Relaxed structures from a DFT study of O on C's site at the C core of the basal 90° Shockley partial in SiC (P63mc)

They can include metastable forms and reference structures, such as a clean host or a free molecule. Learned potentials proposed many of the starting structures, and made any amorphous part.

The defect in the dipole's cell (C447OSi448, charge -1, net moment 1 μB), relaxed in r2SCAN:
896
Lattice="19.5527 -20.1928 -1.5565 17.7566 20.1928 1.5522 0 0 12.3107" pbc="T T T"
Si 8.981 -2.378 -0.156
C 17.575 -17.965 -0.021
Si 19.368 -17.342 -0.019
C 19.453 -15.448 -0.018
Si 15.939 -14.795 -0.016
Si 21.243 -14.824 -0.018
C 15.971 -12.905 -0.014
C 21.283 -12.92 -0.017
Si 14.207 -12.274 -0.012
Si 19.513 -12.288 -0.015
Si 24.854 -12.315 -0.019
C 14.207 -10.402 -0.011
C 19.522 -10.395 -0.013
C 24.867 -10.401 -0.015
Si 12.432 -9.79 -0.01
Si 17.744 -9.765 -0.011
Si 23.086 -9.758 -0.013
Si 28.434 -9.767 -0.015
C 12.416 -7.919 -0.013
C 17.723 -7.873 -0.009
C 23.078 -7.846 -0.01
C 28.443 -7.836 -0.009
Si 8.883 -7.336 -0.017
Si 14.174 -7.281 -0.008
Si 19.492 -7.24 -0.009
Si 24.86 -7.201 -0.009
Si 30.236 -7.21 -0.018
C 8.888 -5.481 -0.032
C 14.135 -5.406 -0.005
C 19.441 -5.351 -0.008
C 24.832 -5.288 -0.004
C 30.262 -5.291 -0.023
Si 10.651 -4.885 -0.007
Si 5.416 -4.79 -0.014
Si 15.877 -4.746 -0.004
Si 21.205 -4.706 -0.009
Si 32.083 -4.692 -0.015
Si 26.621 -4.62 0.03
C 10.657 -3.061 0.003
C 5.497 -2.912 -0.008
C 15.776 -2.856 0.001
C 21.092 -2.811 -0.012
C 32.163 -2.785 -0.021
Si 13.986 -2.251 0.007
Si 3.785 -2.228 -0.003
Si 19.272 -2.197 -0.007
Si 24.645 -2.116 0.011
Si 30.376 -2.109 -0.032
C 13.764 -0.366 0.026
C 3.963 -0.335 0.01
C 19.07 -0.312 -0.008
C 36.001 -0.304 -0.015
Si 5.8 0.262 0.047
C 26.566 -2.685 0.09
Si 11.934 0.213 0.082
Si 27.17 0.538 0.369
Si 9.162 0.111 1.294
Si 25.08 0.536 1.403
C 20.227 -17.978 1.523
C 22.117 -15.464 1.522
C 16.805 -15.432 1.522
Si 23.919 -14.853 1.52
Si 18.584 -14.808 1.52
C 13.326 -12.882 1.527
C 18.623 -12.912 1.523
C 23.953 -12.94 1.521
Si 16.857 -12.28 1.524
Si 22.179 -12.296 1.523
C 11.55 -10.409 1.53
C 16.861 -10.398 1.527
C 22.192 -10.395 1.525
C 27.541 -10.415 1.524
Si 9.774 -9.802 1.53
Si 15.086 -9.775 1.529
Si 20.41 -9.762 1.527
Si 25.762 -9.759 1.525
C 9.768 -7.938 1.522
C 15.066 -7.894 1.53
C 20.394 -7.862 1.53
C 25.764 -7.835 1.529
Si 11.536 -7.327 1.533
Si 16.826 -7.255 1.531
Si 22.169 -7.226 1.529
Si 27.551 -7.192 1.534
C 11.52 -5.473 1.537
C 6.279 -5.426 1.52
C 16.778 -5.372 1.533
C 22.122 -5.331 1.531
C 27.559 -5.27 1.545
Si 8.051 -4.823 1.497
Si 13.248 -4.786 1.536
Si 18.531 -4.726 1.532
Si 23.895 -4.677 1.533
Si 29.386 -4.658 1.53
C 2.889 -2.863 1.532
C 8.129 -2.924 1.459
C 13.176 -2.9 1.544
C 18.421 -2.834 1.532
C 23.779 -2.782 1.535
C 29.455 -2.761 1.53
Si 11.4 -2.313 1.538
Si 6.414 -2.243 1.5
Si 16.618 -2.216 1.538
Si 21.942 -2.175 1.532
Si 33.117 -2.175 1.522
C 6.701 -0.404 1.491
C 1.328 -0.314 1.538
C 16.42 -0.331 1.54
C 21.698 -0.292 1.53
C 33.357 -0.282 1.495
Si 3.135 0.305 1.54
Si 19.897 0.328 1.539
Si 35.158 0.336 1.516
Si 29.925 0.394 1.521
C 8.917 2.026 1.481
C 3.342 2.199 1.536
C 14.392 2.177 1.542
C 19.727 2.221 1.541
Si 10.734 2.708 1.534
Si 5.171 2.804 1.528
Si 16.156 2.821 1.542
Si 21.469 2.866 1.54
Si 31.857 2.894 1.539
C 10.672 4.63 1.534
C 5.242 4.704 1.531
C 16.07 4.713 1.542
C 21.398 4.751 1.545
C 31.92 4.78 1.54
Si 7.056 5.293 1.521
Si 12.459 5.296 1.541
Si 17.838 5.355 1.542
Si 28.426 5.46 1.547
C 7.078 7.22 1.533
C 12.439 7.214 1.541
C 17.799 7.252 1.543
C 23.12 7.286 1.549
C 28.426 7.324 1.544
Si 10.652 7.843 1.54
Si 16.012 7.867 1.543
Si 21.343 7.892 1.546
C 10.658 9.765 1.542
C 16.008 9.763 1.543
C 21.332 9.77 1.545
C 26.644 9.779 1.545
Si 14.229 10.398 1.543
Si 19.56 10.4 1.544
Si 24.87 10.391 1.545
C 14.253 12.306 1.545
C 19.576 12.291 1.543
C 24.869 12.259 1.541
Si 16.042 12.929 1.544
Si 21.352 12.908 1.542
C 16.096 14.823 1.545
C 21.395 14.789 1.542
Si 17.894 15.451 1.545
C 18.002 17.347 1.547
Si 16.254 17.994 1.545
Si 27.662 -2.094 1.605
C 11.084 -0.443 1.585
Si 14.603 0.282 1.556
C 30.082 2.288 1.555
C 24.911 2.388 1.551
Si 26.662 2.993 1.601
C 26.665 4.848 1.574
Si 23.147 5.407 1.552
Si 26.651 7.919 1.551
C 28.155 -0.24 1.735
C 8.894 -5.469 3.045
C 5.524 -2.897 3.047
Si 8.929 -2.401 3.043
Si 24.685 -2.12 3.043
C 24.413 -0.237 3
C 30.818 -0.25 3.011
Si 5.848 0.254 3.015
Si 22.556 0.36 3.049
Si 32.561 0.36 3.046
C 6.067 2.15 3.048
Si 7.929 2.693 3.009
C 7.957 4.623 3.045
C 17.571 -17.964 3.058
Si 19.364 -17.34 3.058
C 19.45 -15.447 3.06
Si 15.949 -14.781 3.062
Si 21.24 -14.822 3.059
C 15.977 -12.897 3.064
C 21.281 -12.92 3.061
Si 14.209 -12.276 3.068
Si 19.511 -12.287 3.063
Si 24.857 -12.316 3.058
C 14.208 -10.404 3.069
C 19.521 -10.395 3.066
C 24.869 -10.402 3.063
Si 12.434 -9.792 3.07
Si 17.743 -9.766 3.067
Si 23.087 -9.758 3.064
Si 28.434 -9.766 3.065
C 12.422 -7.926 3.069
C 17.722 -7.874 3.07
C 23.079 -7.846 3.067
C 28.443 -7.835 3.073
Si 8.888 -7.329 3.057
Si 14.177 -7.281 3.069
Si 19.491 -7.241 3.069
Si 24.861 -7.202 3.068
Si 30.236 -7.21 3.074
C 14.14 -5.409 3.07
C 19.438 -5.352 3.072
C 24.834 -5.291 3.068
C 30.264 -5.292 3.082
Si 5.427 -4.78 3.058
Si 10.65 -4.849 3.071
Si 15.88 -4.745 3.073
Si 21.202 -4.708 3.07
Si 32.089 -4.699 3.071
Si 26.624 -4.623 3.074
C 10.641 -2.987 3.084
C 15.784 -2.856 3.076
C 21.085 -2.816 3.07
C 32.182 -2.804 3.074
C 26.574 -2.689 3.077
Si 3.804 -2.227 3.059
Si 13.993 -2.245 3.085
Si 19.266 -2.199 3.074
Si 30.413 -2.113 3.066
O 8.895 -0.661 3.053
C 13.774 -0.364 3.083
C 4.005 -0.336 3.058
C 19.052 -0.315 3.071
C 35.996 -0.302 3.067
Si 11.901 0.203 3.123
Si 0.5 0.322 3.081
Si 17.249 0.309 3.082
C 11.68 2.109 3.075
C 17.072 2.203 3.081
C 22.356 2.248 3.081
C 32.708 2.255 3.071
C 27.526 2.378 3.147
Si 2.486 2.83 3.08
Si 13.457 2.775 3.084
Si 18.824 2.843 3.079
Si 24.071 2.931 3.101
Si 34.483 2.871 3.069
Si 29.276 3 3.09
C 13.379 4.677 3.08
C 18.742 4.731 3.081
C 24.031 4.803 3.101
C 29.3 4.852 3.081
Si 9.758 5.26 3.072
Si 15.156 5.331 3.082
Si 20.5 5.375 3.083
Si 25.783 5.448 3.108
Si 31.07 5.437 3.079
C 9.758 7.197 3.078
C 15.122 7.237 3.082
C 20.464 7.265 3.084
C 25.77 7.314 3.093
Si 7.979 7.853 3.073
Si 13.331 7.851 3.082
Si 18.684 7.88 3.082
Si 23.995 7.909 3.088
Si 29.311 7.922 3.084
C 13.332 9.761 3.082
C 18.674 9.768 3.082
C 23.986 9.776 3.083
Si 11.553 10.412 3.081
Si 16.9 10.399 3.082
Si 22.216 10.401 3.082
C 11.57 12.339 3.084
C 16.922 12.298 3.082
C 22.227 12.284 3.081
Si 13.368 12.948 3.082
Si 18.704 12.922 3.082
Si 24.002 12.892 3.078
C 13.412 14.849 3.082
C 18.757 14.811 3.083
Si 20.544 15.438 3.081
Si 15.223 15.466 3.083
C 15.327 17.365 3.082
Si 18.911 17.983 3.086
Si 27.875 0.565 3.44
Si 8.425 0.157 4.527
Si 29.968 0.54 4.469
C 8.815 2.028 4.533
C 20.228 -17.977 4.592
Si 22.038 -17.361 4.593
C 22.117 -15.464 4.594
C 16.802 -15.434 4.6
Si 23.92 -14.853 4.591
Si 18.582 -14.808 4.599
C 13.323 -12.889 4.606
C 18.622 -12.912 4.602
C 23.953 -12.939 4.595
Si 16.857 -12.28 4.604
Si 22.179 -12.296 4.598
C 11.551 -10.409 4.608
C 16.861 -10.397 4.607
C 22.192 -10.394 4.603
C 27.54 -10.415 4.6
Si 9.775 -9.803 4.605
Si 15.086 -9.773 4.608
Si 20.411 -9.761 4.604
Si 25.763 -9.757 4.602
C 9.77 -7.94 4.595
C 15.065 -7.891 4.61
C 20.395 -7.86 4.607
C 25.763 -7.832 4.607
Si 11.535 -7.321 4.605
Si 16.826 -7.254 4.61
Si 22.172 -7.223 4.607
Si 27.546 -7.182 4.612
C 11.522 -5.464 4.606
C 6.264 -5.445 4.597
C 16.776 -5.371 4.613
C 22.129 -5.326 4.608
C 27.536 -5.246 4.624
Si 8.032 -4.86 4.584
Si 13.26 -4.791 4.614
Si 18.529 -4.725 4.611
Si 23.906 -4.67 4.606
Si 29.34 -4.608 4.607
C 8.075 -3.001 4.554
C 2.903 -2.857 4.605
C 13.203 -2.924 4.622
C 18.417 -2.834 4.614
C 23.813 -2.767 4.598
C 29.338 -2.632 4.602
Si 6.392 -2.273 4.59
Si 11.438 -2.315 4.637
Si 16.614 -2.217 4.619
Si 21.952 -2.173 4.602
Si 33.128 -2.175 4.603
C 6.607 -0.382 4.584
C 1.371 -0.315 4.618
C 16.412 -0.332 4.623
C 21.697 -0.292 4.579
C 33.357 -0.283 4.601
Si 3.208 0.297 4.626
Si 14.591 0.278 4.632
Si 19.893 0.328 4.601
Si 35.156 0.337 4.608
Si 25.12 0.387 4.599
C 3.369 2.19 4.618
C 14.396 2.176 4.623
C 19.721 2.221 4.617
C 24.958 2.286 4.632
C 30.139 2.391 4.618
Si 10.702 2.648 4.603
Si 5.207 2.772 4.613
Si 16.157 2.819 4.621
Si 21.462 2.866 4.617
Si 31.89 2.937 4.613
C 10.657 4.6 4.612
C 5.255 4.683 4.613
C 16.072 4.712 4.62
C 21.394 4.752 4.621
C 26.663 4.835 4.649
C 31.94 4.809 4.615
Si 7.066 5.281 4.597
Si 12.452 5.283 4.617
Si 17.839 5.355 4.62
Si 23.141 5.419 4.628
Si 28.426 5.45 4.63
C 7.081 7.214 4.609
C 12.436 7.208 4.619
C 17.8 7.252 4.621
C 23.116 7.294 4.626
C 28.426 7.318 4.624
Si 10.653 7.845 4.616
Si 16.014 7.868 4.62
Si 21.341 7.895 4.622
Si 26.652 7.919 4.629
C 10.658 9.767 4.619
C 16.008 9.764 4.62
C 21.331 9.773 4.62
C 26.645 9.779 4.621
Si 14.23 10.4 4.62
Si 19.561 10.402 4.62
Si 24.871 10.394 4.62
C 14.253 12.309 4.621
C 19.578 12.293 4.62
C 24.872 12.265 4.616
Si 16.043 12.93 4.621
Si 21.356 12.913 4.619
C 16.097 14.824 4.621
C 21.403 14.795 4.617
Si 17.895 15.454 4.621
C 18.004 17.35 4.624
Si 16.254 17.995 4.623
Si 27.381 -2.065 4.672
C 11.301 -0.505 4.674
Si 26.668 2.974 4.674
C 26.895 -0.233 4.797
C 9.018 -0.6 5.974
C 17.575 -17.965 6.131
Si 19.367 -17.342 6.131
C 19.452 -15.448 6.136
Si 15.938 -14.795 6.139
Si 21.242 -14.823 6.134
C 15.97 -12.905 6.142
C 21.283 -12.92 6.137
Si 14.207 -12.274 6.143
Si 19.512 -12.287 6.14
Si 24.854 -12.313 6.133
C 14.206 -10.402 6.145
C 19.522 -10.395 6.143
C 24.867 -10.4 6.14
Si 12.431 -9.789 6.148
Si 17.744 -9.764 6.145
Si 23.086 -9.757 6.142
Si 28.434 -9.767 6.14
C 12.416 -7.919 6.149
C 17.723 -7.873 6.148
C 23.078 -7.845 6.145
C 28.443 -7.835 6.146
Si 8.889 -7.345 6.133
Si 19.492 -7.24 6.147
Si 24.86 -7.2 6.146
Si 30.236 -7.21 6.137
C 8.895 -5.498 6.119
C 19.44 -5.351 6.149
C 30.262 -5.291 6.132
Si 10.649 -4.859 6.148
Si 5.418 -4.801 6.136
Si 21.204 -4.706 6.147
Si 32.083 -4.692 6.14
C 5.506 -2.913 6.13
C 21.09 -2.811 6.144
C 32.163 -2.786 6.133
Si 8.918 -2.397 6.095
Si 30.375 -2.109 6.123
C 24.235 -0.261 6.103
C 36.011 -0.304 6.136
C 30.639 -0.217 6.075
Si 0.504 0.322 6.145
Si 22.491 0.351 6.129
Si 32.493 0.371 6.118
C 32.695 2.256 6.149
Si 7.962 2.696 6.122
Si 34.478 2.868 6.149
C 7.963 4.628 6.134
Si 9.764 5.267 6.147
Si 7.98 7.855 6.149
Si 14.174 -7.279 6.151
C 14.137 -5.407 6.158
C 24.832 -5.287 6.151
Si 15.878 -4.745 6.154
Si 26.621 -4.62 6.185
C 10.641 -3.018 6.158
C 15.782 -2.857 6.162
C 26.566 -2.685 6.245
Si 3.801 -2.233 6.152
Si 13.992 -2.245 6.164
Si 19.268 -2.197 6.151
Si 24.644 -2.116 6.166
C 13.792 -0.362 6.193
C 4.067 -0.344 6.194
C 19.06 -0.312 6.153
Si 5.961 0.228 6.229
Si 11.956 0.217 6.187
Si 17.241 0.309 6.166
C 6.105 2.13 6.172
C 11.686 2.12 6.154
C 17.068 2.203 6.163
C 22.347 2.247 6.151
C 27.514 2.355 6.225
Si 13.46 2.782 6.157
Si 18.823 2.84 6.159
Si 24.065 2.936 6.154
Si 29.268 2.948 6.173
C 13.383 4.682 6.158
C 18.742 4.729 6.16
C 24.028 4.805 6.159
C 29.293 4.821 6.167
Si 15.158 5.333 6.157
Si 20.5 5.374 6.16
Si 25.782 5.445 6.181
Si 31.063 5.426 6.157
C 9.76 7.202 6.153
C 15.124 7.237 6.158
C 20.464 7.264 6.161
C 25.77 7.312 6.169
Si 13.334 7.853 6.156
Si 18.684 7.879 6.16
Si 23.995 7.908 6.164
Si 29.311 7.923 6.161
C 13.334 9.761 6.157
C 18.674 9.767 6.159
C 23.986 9.775 6.159
Si 11.556 10.408 6.158
Si 16.9 10.399 6.159
Si 22.214 10.398 6.159
C 11.576 12.328 6.162
C 16.922 12.299 6.159
C 22.222 12.278 6.158
Si 13.37 12.945 6.162
Si 18.705 12.923 6.159
Si 23.995 12.88 6.155
C 13.419 14.845 6.164
C 18.76 14.813 6.158
Si 20.549 15.441 6.156
Si 15.227 15.465 6.161
C 15.334 17.363 6.162
Si 18.923 17.983 6.161
Si 27.17 0.538 6.524
Si 9.358 0.207 7.523
C 8.05 -3.076 7.603
C 33.356 -0.282 7.647
Si 25.08 0.536 7.558
C 8.964 2.104 7.628
C 20.222 -17.979 7.671
Si 22.032 -17.36 7.671
C 22.115 -15.462 7.672
C 16.805 -15.432 7.676
Si 18.584 -14.808 7.675
Si 23.917 -14.849 7.667
C 13.326 -12.882 7.683
C 18.623 -12.912 7.678
C 23.953 -12.937 7.672
Si 16.857 -12.281 7.68
Si 22.179 -12.295 7.676
C 11.55 -10.411 7.686
C 16.861 -10.398 7.682
C 22.192 -10.394 7.68
C 27.54 -10.413 7.679
Si 9.775 -9.804 7.685
Si 15.086 -9.775 7.685
Si 20.41 -9.761 7.682
Si 25.762 -9.758 7.679
C 9.767 -7.941 7.679
C 15.066 -7.893 7.687
C 20.394 -7.862 7.685
C 25.764 -7.834 7.684
Si 11.531 -7.316 7.689
Si 16.826 -7.255 7.687
Si 22.169 -7.226 7.684
Si 27.551 -7.191 7.689
C 6.249 -5.464 7.678
C 11.509 -5.456 7.695
C 16.777 -5.371 7.691
C 22.122 -5.331 7.687
C 27.559 -5.27 7.701
Si 8.024 -4.898 7.652
Si 13.242 -4.778 7.692
Si 18.53 -4.725 7.689
Si 23.895 -4.677 7.688
Si 29.386 -4.659 7.686
C 2.889 -2.869 7.683
C 13.165 -2.891 7.704
C 18.418 -2.833 7.692
C 23.779 -2.782 7.69
C 29.455 -2.761 7.685
Si 6.372 -2.361 7.697
Si 11.386 -2.293 7.697
Si 16.613 -2.214 7.7
Si 21.941 -2.175 7.688
Si 33.117 -2.175 7.675
C 1.34 -0.316 7.684
C 16.4 -0.33 7.717
C 21.696 -0.292 7.685
Si 3.152 0.302 7.69
Si 14.57 0.283 7.738
Si 19.895 0.328 7.695
Si 35.158 0.336 7.665
Si 29.925 0.394 7.676
C 3.349 2.195 7.687
C 14.383 2.177 7.711
C 19.726 2.221 7.697
C 30.082 2.288 7.71
C 24.911 2.388 7.706
Si 5.182 2.789 7.685
Si 10.752 2.751 7.685
Si 16.151 2.819 7.703
Si 21.469 2.866 7.695
Si 31.857 2.894 7.694
C 5.247 4.694 7.683
C 10.689 4.657 7.693
C 16.068 4.712 7.699
C 21.397 4.751 7.7
C 26.665 4.848 7.729
C 31.92 4.78 7.695
Si 7.057 5.297 7.669
Si 12.469 5.309 7.696
Si 17.837 5.355 7.698
Si 23.147 5.406 7.706
Si 28.426 5.46 7.703
C 7.078 7.224 7.684
C 12.444 7.223 7.697
C 17.799 7.251 7.698
C 23.12 7.286 7.703
C 28.426 7.324 7.699
Si 10.655 7.846 7.694
Si 16.013 7.868 7.698
Si 21.342 7.89 7.7
Si 26.652 7.92 7.706
C 10.658 9.767 7.697
C 16.008 9.764 7.698
C 21.331 9.768 7.697
C 26.645 9.78 7.699
Si 14.23 10.399 7.698
Si 19.56 10.399 7.698
Si 24.869 10.39 7.698
C 14.253 12.306 7.7
C 19.575 12.29 7.697
C 24.869 12.257 7.694
Si 16.043 12.929 7.699
Si 21.351 12.906 7.697
C 16.098 14.823 7.699
C 21.395 14.787 7.695
Si 17.896 15.451 7.698
C 18.008 17.347 7.697
Si 16.259 17.994 7.697
Si 27.662 -2.094 7.76
C 11.154 -0.411 7.76
Si 26.662 2.993 7.756
C 6.733 -0.529 7.916
C 28.155 -0.24 7.89
C 8.246 -0.543 8.748
Si 8.794 -2.364 9.119
C 17.571 -17.965 9.212
Si 19.363 -17.342 9.212
C 19.45 -15.448 9.214
Si 15.949 -14.782 9.217
Si 21.24 -14.822 9.212
C 15.977 -12.897 9.22
C 21.282 -12.919 9.215
Si 14.209 -12.276 9.223
Si 19.511 -12.287 9.218
Si 24.855 -12.315 9.212
C 14.207 -10.404 9.224
C 19.521 -10.395 9.221
C 24.868 -10.401 9.218
Si 12.433 -9.792 9.223
Si 17.743 -9.766 9.222
Si 23.086 -9.758 9.22
Si 28.433 -9.766 9.221
C 12.419 -7.924 9.222
C 17.723 -7.874 9.225
C 23.079 -7.846 9.223
C 28.443 -7.835 9.229
Si 8.885 -7.342 9.218
Si 14.175 -7.28 9.224
Si 19.491 -7.241 9.225
Si 24.861 -7.202 9.223
Si 30.236 -7.21 9.23
C 8.881 -5.492 9.207
C 14.135 -5.405 9.226
C 19.439 -5.352 9.227
C 24.835 -5.291 9.224
C 30.264 -5.292 9.237
Si 5.406 -4.816 9.226
Si 10.617 -4.828 9.219
Si 15.875 -4.744 9.229
Si 21.202 -4.708 9.226
Si 32.089 -4.699 9.226
Si 26.624 -4.623 9.23
C 5.481 -2.943 9.233
C 10.568 -2.94 9.229
C 15.773 -2.852 9.236
C 21.085 -2.816 9.226
C 32.183 -2.804 9.228
C 26.574 -2.689 9.232
Si 3.776 -2.244 9.226
Si 13.977 -2.245 9.245
Si 19.266 -2.198 9.23
Si 24.686 -2.12 9.198
Si 30.413 -2.113 9.221
C 3.946 -0.347 9.237
C 19.051 -0.314 9.229
C 35.989 -0.302 9.214
C 24.414 -0.237 9.155
C 30.818 -0.25 9.165
Si 0.489 0.322 9.223
Si 17.247 0.311 9.242
Si 22.557 0.361 9.203
Si 32.562 0.36 9.2
C 6.055 2.135 9.213
C 17.072 2.205 9.239
C 22.356 2.248 9.236
C 32.708 2.255 9.226
Si 7.933 2.72 9.156
Si 18.825 2.843 9.235
Si 34.484 2.87 9.223
Si 29.276 2.999 9.246
C 7.949 4.642 9.195
C 13.376 4.679 9.239
C 18.742 4.731 9.236
C 29.3 4.852 9.237
Si 9.756 5.271 9.226
Si 15.155 5.332 9.239
Si 20.5 5.375 9.238
Si 31.07 5.437 9.235
C 9.758 7.203 9.233
C 15.122 7.237 9.238
C 20.464 7.264 9.238
C 25.771 7.314 9.248
Si 7.978 7.855 9.228
Si 13.332 7.855 9.238
Si 18.683 7.879 9.237
Si 23.995 7.908 9.242
Si 29.311 7.92 9.239
C 13.332 9.764 9.238
C 18.674 9.766 9.237
C 23.985 9.773 9.237
Si 11.553 10.413 9.237
Si 16.899 10.398 9.237
Si 22.211 10.392 9.237
C 11.57 12.339 9.239
C 16.92 12.297 9.237
C 22.215 12.269 9.236
Si 13.368 12.948 9.237
Si 18.702 12.92 9.237
Si 23.988 12.868 9.233
C 13.413 14.849 9.237
C 18.755 14.808 9.236
Si 20.542 15.431 9.235
Si 15.224 15.466 9.237
C 15.328 17.364 9.234
Si 18.913 17.981 9.236
C 13.705 -0.365 9.3
Si 5.741 0.24 9.276
Si 11.823 0.219 9.347
C 11.662 2.12 9.257
C 27.526 2.378 9.302
Si 13.451 2.778 9.251
Si 24.071 2.931 9.256
C 24.031 4.803 9.256
Si 25.783 5.448 9.263
Si 27.876 0.565 9.596
Si 8.275 0.2 10.508
Si 29.97 0.54 10.624
Si 23.916 -14.847 10.747
C 11.51 -5.46 10.749
Si 8.016 -4.865 10.736
C 8.04 -3.012 10.702
C 21.701 -0.292 10.733
C 8.772 2.07 10.692
C 20.222 -17.978 10.75
Si 22.03 -17.358 10.75
C 22.114 -15.461 10.75
C 16.803 -15.435 10.756
Si 18.584 -14.81 10.755
C 13.323 -12.889 10.762
C 18.623 -12.913 10.757
C 23.952 -12.936 10.751
Si 16.857 -12.28 10.76
Si 22.178 -12.295 10.754
C 11.551 -10.409 10.762
C 16.861 -10.397 10.762
C 22.192 -10.394 10.758
C 27.539 -10.415 10.757
Si 9.774 -9.803 10.763
Si 15.086 -9.773 10.762
Si 20.41 -9.761 10.76
Si 25.762 -9.758 10.758
C 9.767 -7.941 10.758
C 15.065 -7.891 10.763
C 20.396 -7.86 10.762
C 25.763 -7.833 10.762
Si 11.531 -7.32 10.754
Si 16.826 -7.254 10.764
Si 22.172 -7.224 10.762
Si 27.546 -7.183 10.768
C 6.254 -5.461 10.761
C 16.776 -5.371 10.767
C 22.129 -5.326 10.763
C 27.536 -5.247 10.78
Si 13.249 -4.794 10.766
Si 18.528 -4.725 10.766
Si 23.906 -4.67 10.761
Si 29.341 -4.608 10.762
C 2.884 -2.866 10.767
C 13.179 -2.915 10.773
C 18.415 -2.833 10.768
C 23.814 -2.767 10.753
C 29.338 -2.632 10.757
Si 11.406 -2.36 10.791
Si 6.357 -2.289 10.768
Si 16.612 -2.215 10.774
Si 21.954 -2.172 10.757
Si 33.128 -2.176 10.758
Si 27.382 -2.065 10.827
C 6.517 -0.396 10.822
C 1.324 -0.316 10.768
C 16.407 -0.33 10.781
C 33.357 -0.283 10.755
Si 3.131 0.302 10.781
Si 14.587 0.284 10.8
Si 19.9 0.329 10.754
Si 35.155 0.336 10.761
Si 25.121 0.387 10.754
C 3.345 2.195 10.766
C 14.396 2.179 10.783
C 19.724 2.222 10.771
C 24.959 2.286 10.787
C 30.14 2.391 10.774
Si 10.67 2.669 10.769
Si 5.18 2.794 10.762
Si 16.159 2.822 10.778
Si 21.464 2.867 10.772
Si 31.891 2.936 10.768
Si 26.669 2.974 10.83
C 10.648 4.611 10.771
C 5.246 4.697 10.761
C 16.072 4.713 10.776
C 21.395 4.753 10.776
C 26.663 4.835 10.804
C 31.94 4.809 10.771
Si 7.06 5.285 10.753
Si 12.447 5.286 10.774
Si 17.839 5.356 10.776
Si 23.141 5.419 10.783
Si 28.426 5.449 10.786
C 7.079 7.217 10.766
C 12.434 7.21 10.774
C 17.8 7.252 10.776
C 23.116 7.294 10.781
C 28.426 7.317 10.78
Si 10.65 7.846 10.773
Si 16.013 7.868 10.776
Si 21.34 7.893 10.778
Si 26.652 7.918 10.785
C 10.657 9.767 10.775
C 16.008 9.764 10.776
C 21.328 9.769 10.777
C 26.645 9.778 10.778
Si 14.23 10.4 10.776
Si 19.558 10.398 10.776
Si 24.869 10.388 10.777
C 14.252 12.309 10.777
C 19.571 12.287 10.776
C 24.867 12.255 10.773
Si 16.042 12.929 10.776
Si 21.346 12.9 10.775
C 16.096 14.824 10.776
C 21.386 14.778 10.775
Si 17.894 15.451 10.776
C 18.001 17.349 10.775
Si 16.252 17.994 10.774
C 10.989 -0.534 10.99
C 26.896 -0.233 10.953
C 9.435 -0.574 11.691
C 30.64 -0.217 12.231
C 24.237 -0.261 12.258
Si 0.488 0.322 12.307
Si 17.257 0.311 12.313
Si 22.493 0.351 12.284
Si 32.495 0.37 12.274
C 11.674 2.11 12.308
C 6.049 2.157 12.308
C 17.075 2.205 12.315
C 22.347 2.247 12.307
C 32.696 2.256 12.305
Si 7.916 2.688 12.274
Si 13.455 2.783 12.313
Si 18.828 2.842 12.313
Si 24.066 2.936 12.31
Si 29.268 2.948 12.328
Si 34.48 2.867 12.306
C 7.951 4.623 12.298
C 13.377 4.68 12.312
C 18.743 4.731 12.315
C 24.029 4.805 12.315
C 29.293 4.821 12.323
Si 9.752 5.264 12.307
Si 15.156 5.333 12.313
Si 20.502 5.375 12.316
Si 25.783 5.445 12.337
Si 31.063 5.426 12.312
C 9.756 7.199 12.311
C 15.122 7.237 12.314
C 20.465 7.264 12.317
C 25.77 7.312 12.325
Si 7.978 7.854 12.307
Si 13.331 7.851 12.313
Si 18.684 7.879 12.316
Si 23.995 7.907 12.321
Si 29.311 7.922 12.316
C 13.333 9.759 12.314
C 18.674 9.766 12.316
C 23.985 9.773 12.317
Si 11.555 10.408 12.315
Si 16.899 10.398 12.315
Si 22.212 10.394 12.315
C 11.575 12.328 12.317
C 16.92 12.297 12.316
C 22.218 12.272 12.314
Si 13.37 12.945 12.318
Si 18.701 12.92 12.315
Si 23.991 12.871 12.313
C 13.418 14.845 12.319
C 18.753 14.809 12.316
Si 20.54 15.434 12.316
Si 15.226 15.465 12.317
C 15.334 17.363 12.317
Si 18.907 17.981 12.318
C 27.514 2.355 12.381
